Relaxed structures: Pbcn Mo2C(111) on Cmc21 Si2N2O(110)

2 cells of Mo2C(111) on 4 of Si2N2O(110), with [10-1] along [1-12]; the film is strained by +2.8% and +0.3% in the plane and −1.3% along its normal. The learned potential PET-MAD placed the film on the substrate, for up to three pairs of terminations. DFT then relaxed up to 6 Å on each side of the interface, with the rest of the substrate held and the rest of the film rigid, and the same atoms of each slab alone.

The interface (32 C, 64 Mo, 64 N, 32 O and 64 Si atoms), relaxed in r2SCAN+rVV10:
256
Lattice="4.8488 5.2174 0 -9.6977 10.4348 0 0 0 43.2" pbc="T T F"
N 0.728 2.258 6.784
N -4.121 7.476 6.784
N 0.728 7.476 6.784
N -4.121 12.693 6.784
Si 2.231 2.621 7.2
Si -2.618 7.838 7.2
Si 2.231 7.838 7.2
Si -2.618 13.056 7.2
O -2.034 4.103 7.31
O 2.815 4.103 7.31
O -6.883 9.321 7.31
O -2.034 9.321 7.31
N -1.668 6.679 7.942
N 3.181 6.679 7.942
N -6.517 11.897 7.942
N -1.668 11.897 7.942
Si 0.028 1.683 8.183
Si -4.821 6.901 8.183
Si 0.028 6.901 8.183
Si -4.821 12.118 8.183
Si -2.423 5.224 8.463
Si 2.426 5.224 8.463
Si -7.272 10.442 8.463
Si -2.423 10.442 8.463
N -4.104 5.407 8.751
N 0.745 5.407 8.751
N -8.953 10.624 8.751
N -4.104 10.624 8.751
O 0.22 2.77 9.418
O -4.628 7.987 9.418
O 0.22 7.987 9.418
O -4.628 13.204 9.418
Si -0.003 4.314 9.868
N -1.681 4.71 9.927
N 3.168 4.71 9.927
Si -4.852 9.531 9.868
Si -0.003 9.531 9.868
N -6.53 9.927 9.927
N -1.681 9.927 9.927
Si -4.852 14.749 9.868
N -4.102 4.506 11.407
N 0.747 4.506 11.407
N -8.95 9.723 11.407
N -4.102 9.723 11.407
Si -2.429 4.879 11.471
Si 2.42 4.879 11.471
Si -7.277 10.097 11.471
Si -2.429 10.097 11.471
O -2.17 6.391 12.001
O 2.679 6.391 12.001
O -7.019 11.609 12.001
O -2.17 11.609 12.001
N -1.675 3.775 12.562
N 3.174 3.775 12.562
N -6.524 8.992 12.562
N -1.675 8.992 12.562
Si -0.001 4.005 12.878
Si -4.85 9.223 12.878
Si -0.001 9.223 12.878
Si -4.85 14.44 12.878
Si -2.425 7.545 13.116
Si 2.423 7.545 13.116
Si -7.274 12.763 13.116
Si -2.425 12.763 13.116
N 0.749 2.558 13.432
N -4.1 7.776 13.432
N 0.749 7.776 13.432
N -4.1 12.993 13.432
O -4.594 5.16 13.992
O 0.255 5.16 13.992
O -9.443 10.377 13.992
O -4.594 10.377 13.992
Si -0.001 1.455 14.527
Si -4.85 6.672 14.527
Si -0.001 6.672 14.527
Si -4.85 11.89 14.527
N -1.675 1.84 14.592
N -6.524 7.058 14.592
N -1.675 7.058 14.592
N -6.524 12.275 14.592
N 0.749 1.605 16.069
N -4.1 6.823 16.069
N 0.749 6.823 16.069
Si -2.425 7.208 16.134
Si 2.423 7.208 16.134
N -4.1 12.04 16.069
Si -7.274 12.426 16.134
Si -2.426 12.426 16.134
O -2.17 3.503 16.67
O 2.679 3.503 16.67
O -7.019 8.721 16.67
O -2.17 8.721 16.67
N -1.675 6.105 17.23
N 3.174 6.105 17.23
N -6.524 11.322 17.23
N -1.675 11.322 17.23
Si -0.001 1.118 17.546
Si -4.85 6.335 17.546
Si -0.001 6.335 17.546
Si -4.85 11.553 17.546
Si -2.426 4.658 17.784
Si 2.423 4.658 17.784
Si -7.274 9.875 17.784
Si -2.425 9.875 17.784
N -4.1 4.888 18.1
N 0.749 4.888 18.1
N -8.949 10.106 18.1
N -4.1 10.106 18.1
O 0.255 2.272 18.66
O -4.594 7.489 18.66
O 0.255 7.489 18.66
O -4.594 12.707 18.66
Si 0.003 3.773 19.181
N -1.675 4.116 19.233
Si -4.854 9.008 19.18
Si 0.001 9.002 19.207
Si -4.862 14.22 19.202
N 3.164 4.2 19.3
N -6.535 9.367 19.254
N -1.662 9.425 19.264
N 0.751 3.866 20.726
N -4.081 9.268 20.687
Si -2.414 4.322 20.764
N 0.76 9.142 20.764
Si -7.308 9.576 20.782
Si -2.405 9.657 20.799
N -4.134 14.369 20.755
Si 2.413 4.287 20.869
O -2.127 5.89 21.104
O -7.191 11.142 21.166
O -2.112 11.148 21.361
O 2.584 5.791 21.517
N -1.692 3.222 21.893
N -1.653 8.523 21.882
N -6.509 8.562 21.926
N -6.553 13.584 21.97
Si -4.808 8.732 22.141
Si -0.001 3.368 22.184
Si -2.44 7.028 22.228
Si -4.878 13.85 22.222
Si -0.001 8.769 22.278
N -4.101 7.225 22.493
Si -7.295 12.079 22.501
Si -2.344 12.291 22.518
Si 2.389 7.032 22.563
N -4.047 12.46 22.758
N 0.725 1.97 22.884
N 0.711 7.307 22.978
O 0.328 4.582 23.216
O -4.315 9.771 23.3
O 0.375 9.919 23.375
O -4.726 15.04 23.383
Si -0.199 6 23.744
N -1.814 6.404 23.663
Si -4.702 6.279 23.79
N -6.48 11.259 23.753
Si -4.751 11.287 23.828
N -1.492 11.861 23.927
Si -0.141 0.973 24.007
N 3.075 6.792 24.115
C -4.098 6.929 25.471
Mo 1.333 7.342 25.512
Mo -6.411 10.011 25.476
C -0.122 5.731 25.621
Mo -2.009 6.985 25.61
Mo -4.465 14.861 25.626
C -7.699 8.29 25.653
C 3.243 4.428 25.895
Mo -6.181 6.948 26.012
Mo -1.55 4.106 26.132
Mo -4.126 11.826 26.218
C 1.122 9.195 26.295
C -2.501 10.448 26.35
Mo 1.315 4.394 26.433
C 0.045 2.759 26.463
C -6.215 11.748 26.48
Mo -3.921 8.871 26.607
Mo 3.458 6.424 26.653
Mo -0.938 9.143 26.9
Mo -8.239 11.684 26.953
Mo -3.58 5.836 27.294
Mo -5.964 13.54 27.459
Mo -0.547 6.221 27.691
Mo -7.894 8.764 27.748
Mo 1.574 8.134 28.157
Mo -5.736 10.648 28.236
Mo -0.368 3.204 28.502
Mo -2.749 10.945 28.466
C -4.083 9.318 28.634
C 3.18 6.758 28.675
C -0.448 8.109 28.672
C -7.768 10.665 28.714
Mo 1.831 5.117 28.939
Mo -5.41 7.703 28.9
Mo -2.5 7.985 29.133
Mo -0.098 0.213 29.23
C 3.44 3.777 29.433
C -3.849 6.383 29.372
C -0.227 5.103 29.467
C -2.629 12.857 29.453
Mo -0.342 9.983 29.63
Mo -7.617 12.592 29.655
Mo -2.268 5.031 29.931
Mo -4.676 12.841 29.939
Mo -0.048 6.975 30.416
Mo -7.299 9.533 30.432
Mo 2.827 7.274 30.692
Mo -4.447 9.883 30.692
Mo 0.21 3.993 31.189
Mo -2.215 11.819 31.189
Mo 3.126 4.238 31.435
Mo -4.147 6.847 31.435
C 1.799 2.614 31.656
C -1.843 3.927 31.677
C -0.626 10.441 31.656
C -4.267 11.753 31.677
Mo 0.494 0.964 31.844
Mo -1.93 8.79 31.844
Mo 0.958 9.13 32.248
Mo -6.315 11.738 32.248
C 3.287 6.155 32.362
C -0.368 7.481 32.441
C -3.987 8.764 32.362
C -7.641 10.09 32.441
Mo -1.671 5.816 32.673
Mo -4.095 13.643 32.673
Mo 1.227 6.104 32.87
Mo -6.046 8.713 32.87
Mo -1.387 2.787 33.389
Mo -3.811 10.613 33.389
Mo 1.449 3.121 33.65
Mo -0.976 10.947 33.65
Mo 3.716 5.077 34.125
Mo -3.557 7.686 34.125
Mo -0.549 7.943 34.483
Mo -7.822 10.551 34.483
C 1.639 5.02 34.642
C -5.634 7.628 34.642
C -1.949 6.314 34.745
C -4.373 14.14 34.745
Mo -3.298 4.612 34.884
Mo -5.723 12.438 34.884
Mo -0.439 4.898 35.035
Mo -2.864 12.724 35.035
Mo 1.798 6.977 35.394
Mo -5.475 9.585 35.394
C -0.475 9.782 35.53
C -7.748 12.391 35.53
C -1.723 3.339 35.558
C -4.148 11.165 35.558
Mo -0.137 1.91 35.677
Mo -2.562 9.736 35.677
Mo 2.267 3.859 36.145
Mo -5.007 6.468 36.145
Mo -2.608 7.184 36.446
Mo -5.032 15.01 36.446

The strained slab of Pbcn Mo2C(111) alone (32 C and 64 Mo atoms), relaxed in r2SCAN+rVV10:
96
Lattice="4.8488 5.2174 0 -9.6977 10.4348 0 0 0 24" pbc="T T F"
C -0.265 5.606 6.556
Mo -1.949 6.962 6.603
C -7.539 8.215 6.557
Mo -4.374 14.788 6.603
C 3.28 4.478 6.669
C -3.993 7.086 6.669
Mo 1.081 7.238 6.795
Mo -6.192 9.847 6.795
Mo -1.543 4.028 7.13
Mo -3.968 11.854 7.13
C -3.709 3.997 7.25
C -6.133 11.823 7.25
C 0.055 2.675 7.339
Mo 1.319 4.383 7.289
Mo -5.954 6.992 7.289
C -2.369 10.501 7.34
Mo 3.478 6.336 7.652
Mo -3.796 8.945 7.652
Mo -0.891 9.089 7.858
Mo -8.165 11.698 7.858
Mo -3.48 5.768 8.348
Mo -5.904 13.594 8.348
Mo -0.609 6.157 8.71
Mo -7.882 8.766 8.71
Mo 1.563 8.101 9.192
Mo -5.71 10.71 9.192
Mo -0.352 3.19 9.447
Mo -2.776 11.016 9.447
C 3.2 6.746 9.66
C -0.477 8.09 9.664
C -4.073 9.355 9.66
C -7.75 10.698 9.664
Mo 1.864 5.091 9.861
Mo -5.409 7.7 9.862
Mo -0.076 0.2 10.232
Mo -2.5 8.026 10.232
C 3.445 3.774 10.374
C -0.188 5.073 10.449
C -3.829 6.382 10.374
C -2.612 12.899 10.449
Mo -0.317 9.964 10.631
Mo -7.59 12.572 10.631
Mo -2.246 5.047 10.925
Mo -4.67 12.873 10.925
Mo -0.018 6.96 11.408
Mo -7.291 9.569 11.408
Mo 2.847 7.282 11.676
Mo -4.426 9.891 11.676
Mo 0.23 4.001 12.173
Mo -2.195 11.827 12.173
Mo 3.147 4.246 12.419
Mo -4.127 6.855 12.419
C 1.819 2.622 12.64
C -0.605 10.448 12.64
C -1.823 3.935 12.661
C -4.247 11.761 12.661
Mo 0.514 0.971 12.829
Mo -1.91 8.797 12.829
Mo 0.978 9.137 13.232
Mo -6.295 11.746 13.232
C 3.307 6.163 13.346
C -3.966 8.771 13.346
C -0.348 7.489 13.425
C -7.621 10.098 13.425
Mo -1.651 5.824 13.657
Mo -4.075 13.65 13.657
Mo 1.247 6.112 13.854
Mo -6.026 8.72 13.854
Mo -1.367 2.794 14.373
Mo -3.791 10.62 14.373
Mo 1.469 3.129 14.634
Mo -0.956 10.955 14.634
Mo 3.737 5.084 15.109
Mo -3.537 7.693 15.109
Mo -0.529 7.95 15.467
Mo -7.802 10.559 15.467
C 1.659 5.027 15.626
C -5.614 7.636 15.626
C -1.929 6.322 15.729
C -4.353 14.148 15.729
Mo -3.278 4.619 15.868
Mo -5.703 12.446 15.868
Mo -0.419 4.905 16.019
Mo -2.843 12.731 16.019
Mo 1.818 6.984 16.378
Mo -5.455 9.593 16.378
C -1.703 3.347 16.542
C -0.455 9.79 16.514
C -4.127 11.173 16.542
C -7.728 12.398 16.514
Mo -0.117 1.917 16.662
Mo -2.541 9.744 16.662
Mo 2.287 3.867 17.129
Mo -4.987 6.475 17.129
Mo -2.588 7.192 17.43
Mo -5.012 15.018 17.43
